Relaxed surfaces of GaTi4TeSb3Ge3 (P4/nmm)

Miller indices refer to the conventional cell with roughly a = 3.7 Å, c = 33.1 Å. A slab's termination, or an adsorbate's site, needn't be the most stable one. Unless it was free, the lattice is the bulk crystal's, which may come from another functional.

A (001) slab (2 Ga, 6 Ge, 6 Sb, 2 Te and 8 Ti atoms), relaxed in RPBE with the first 12 atoms held:
24
Lattice="3.7634 0 0 0 3.7634 0 0 0 46.0507" pbc="T T F"
Sb 2.823 2.823 6.173
Ti 0.941 0.941 7.157
Ge 2.823 0.941 9.256
Ge 0.941 2.823 9.256
Ti 2.823 2.823 11.286
Sb 0.941 0.941 12.424
Sb 2.823 2.823 14.365
Ti 0.941 0.941 15.493
Ge 2.823 0.941 17.553
Ge 0.941 2.823 17.553
Ti 2.823 2.823 19.614
Sb 0.941 0.941 20.741
Sb 2.823 2.823 22.684
Ti 0.941 0.941 23.819
Ge 2.823 0.941 25.874
Ge 0.941 2.823 25.874
Ti 2.823 2.823 27.953
Sb 0.941 0.941 29.015
Te 2.823 2.823 31.135
Ti 0.941 0.941 32.132
Ga 2.823 0.941 34.287
Ga 0.941 2.823 34.287
Ti 2.823 2.823 36.46
Te 0.941 0.941 37.547

A (001) slab with Cl added as an adsorbate (1 Cl, 8 Ga, 24 Ge, 24 Sb, 8 Te and 32 Ti atoms), relaxed in RPBE with the first 48 atoms held:
97
Lattice="7.5269 0 0 0 7.5269 0 0 0 46.0507" pbc="T T F"
Te 0.941 0.941 6.013
Te 4.704 0.941 6.013
Te 0.941 4.704 6.013
Te 4.704 4.704 6.013
Ti 2.823 2.823 7.104
Ti 6.586 2.823 7.104
Ti 2.823 6.586 7.104
Ti 6.586 6.586 7.104
Ga 2.823 0.941 9.276
Ga 6.586 0.941 9.276
Ga 0.941 2.823 9.276
Ga 4.704 2.823 9.276
Ga 2.823 4.704 9.276
Ga 6.586 4.704 9.276
Ga 0.941 6.586 9.276
Ga 4.704 6.586 9.276
Ti 0.941 0.941 11.433
Ti 4.704 0.941 11.433
Ti 0.941 4.704 11.433
Ti 4.704 4.704 11.433
Te 2.823 2.823 12.433
Te 6.586 2.823 12.433
Te 2.823 6.586 12.433
Te 6.586 6.586 12.433
Sb 0.941 0.941 14.544
Sb 4.704 0.941 14.544
Sb 0.941 4.704 14.544
Sb 4.704 4.704 14.544
Ti 2.823 2.823 15.593
Ti 6.586 2.823 15.593
Ti 2.823 6.586 15.593
Ti 6.586 6.586 15.593
Ge 2.823 0.941 17.677
Ge 6.586 0.941 17.677
Ge 0.941 2.823 17.677
Ge 4.704 2.823 17.677
Ge 2.823 4.704 17.677
Ge 6.586 4.704 17.677
Ge 0.941 6.586 17.677
Ge 4.704 6.586 17.677
Ti 0.941 0.941 19.73
Ti 4.704 0.941 19.73
Ti 0.941 4.704 19.73
Ti 4.704 4.704 19.73
Sb 2.823 2.823 20.869
Sb 6.586 2.823 20.869
Sb 2.823 6.586 20.869
Sb 6.586 6.586 20.869
Sb 0.941 0.941 22.816
Sb 4.704 0.941 22.816
Sb 0.941 4.704 22.816
Sb 4.704 4.704 22.816
Ti 2.823 2.823 23.939
Ti 6.586 2.823 23.939
Ti 2.823 6.586 23.939
Ti 6.586 6.586 23.94
Ge 2.823 0.941 26
Ge 6.586 0.941 26
Ge 0.941 2.823 26
Ge 4.704 2.823 26
Ge 2.823 4.704 26
Ge 6.586 4.704 26
Ge 0.941 6.586 26
Ge 4.704 6.586 26
Ti 0.942 0.942 28.057
Ti 4.703 0.942 28.057
Ti 0.942 4.703 28.057
Ti 4.703 4.703 28.057
Sb 2.823 2.823 29.187
Sb 6.586 2.823 29.194
Sb 2.823 6.586 29.194
Sb 6.586 6.586 29.177
Sb 0.939 0.939 31.141
Sb 4.706 0.939 31.141
Sb 0.939 4.706 31.141
Sb 4.706 4.706 31.141
Ti 2.823 2.823 32.263
Ti 6.586 2.823 32.283
Ti 2.823 6.586 32.283
Ti 6.586 6.586 32.261
Ge 2.823 0.949 34.312
Ge 6.586 0.932 34.31
Ge 0.949 2.823 34.312
Ge 4.696 2.823 34.312
Ge 2.823 4.696 34.312
Ge 6.586 4.713 34.31
Ge 0.932 6.586 34.31
Ge 4.713 6.586 34.31
Ti 0.915 0.915 36.403
Ti 4.73 0.915 36.403
Ti 0.915 4.73 36.403
Ti 4.73 4.73 36.403
Sb 6.586 2.823 37.346
Sb 2.823 6.586 37.346
Sb 2.823 2.823 37.427
Sb 6.586 6.586 37.55
Cl 2.823 2.823 39.862

A (001) slab with Cl added as an adsorbate (1 Cl, 8 Ga, 24 Ge, 24 Sb, 8 Te and 32 Ti atoms), relaxed in RPBE with the first 48 atoms held:
97
Lattice="7.5269 0 0 0 7.5269 0 0 0 46.0507" pbc="T T F"
Te 0.941 0.941 6.013
Te 4.704 0.941 6.013
Te 0.941 4.704 6.013
Te 4.704 4.704 6.013
Ti 2.823 2.823 7.104
Ti 6.586 2.823 7.104
Ti 2.823 6.586 7.104
Ti 6.586 6.586 7.104
Ga 2.823 0.941 9.276
Ga 6.586 0.941 9.276
Ga 0.941 2.823 9.276
Ga 4.704 2.823 9.276
Ga 2.823 4.704 9.276
Ga 6.586 4.704 9.276
Ga 0.941 6.586 9.276
Ga 4.704 6.586 9.276
Ti 0.941 0.941 11.433
Ti 4.704 0.941 11.433
Ti 0.941 4.704 11.433
Ti 4.704 4.704 11.433
Te 2.823 2.823 12.433
Te 6.586 2.823 12.433
Te 2.823 6.586 12.433
Te 6.586 6.586 12.433
Sb 0.941 0.941 14.544
Sb 4.704 0.941 14.544
Sb 0.941 4.704 14.544
Sb 4.704 4.704 14.544
Ti 2.823 2.823 15.593
Ti 6.586 2.823 15.593
Ti 2.823 6.586 15.593
Ti 6.586 6.586 15.593
Ge 2.823 0.941 17.677
Ge 6.586 0.941 17.677
Ge 0.941 2.823 17.677
Ge 4.704 2.823 17.677
Ge 2.823 4.704 17.677
Ge 6.586 4.704 17.677
Ge 0.941 6.586 17.677
Ge 4.704 6.586 17.677
Ti 0.941 0.941 19.73
Ti 4.704 0.941 19.73
Ti 0.941 4.704 19.73
Ti 4.704 4.704 19.73
Sb 2.823 2.823 20.869
Sb 6.586 2.823 20.869
Sb 2.823 6.586 20.869
Sb 6.586 6.586 20.869
Sb 0.941 0.941 22.817
Sb 4.704 0.941 22.816
Sb 0.941 4.704 22.816
Sb 4.704 4.704 22.816
Ti 2.823 2.823 23.94
Ti 6.586 2.823 23.94
Ti 2.823 6.586 23.94
Ti 6.586 6.586 23.94
Ge 2.822 0.941 26.001
Ge 6.587 0.941 26.001
Ge 0.941 2.822 26.001
Ge 4.704 2.823 26.001
Ge 2.823 4.704 26.001
Ge 6.586 4.704 26.001
Ge 0.941 6.587 26.001
Ge 4.704 6.586 26.001
Ti 0.941 0.941 28.059
Ti 4.704 0.941 28.059
Ti 0.941 4.704 28.059
Ti 4.704 4.704 28.058
Sb 2.823 2.823 29.188
Sb 6.585 2.823 29.188
Sb 2.823 6.585 29.188
Sb 6.585 6.585 29.188
Sb 0.941 0.941 31.144
Sb 4.704 0.941 31.144
Sb 0.941 4.704 31.144
Sb 4.704 4.704 31.152
Ti 2.82 2.82 32.271
Ti 6.589 2.82 32.271
Ti 2.82 6.589 32.271
Ti 6.589 6.589 32.271
Ge 2.818 0.941 34.316
Ge 6.591 0.941 34.316
Ge 0.941 2.818 34.316
Ge 4.704 2.82 34.295
Ge 2.82 4.704 34.295
Ge 6.589 4.704 34.295
Ge 0.941 6.591 34.316
Ge 4.704 6.589 34.295
Ti 4.704 0.941 36.4
Ti 0.941 4.704 36.4
Ti 4.704 4.704 36.382
Ti 0.941 0.941 36.491
Sb 2.844 2.844 37.335
Sb 6.564 2.844 37.335
Sb 2.844 6.564 37.335
Sb 6.564 6.564 37.335
Cl 0.941 0.941 39.147
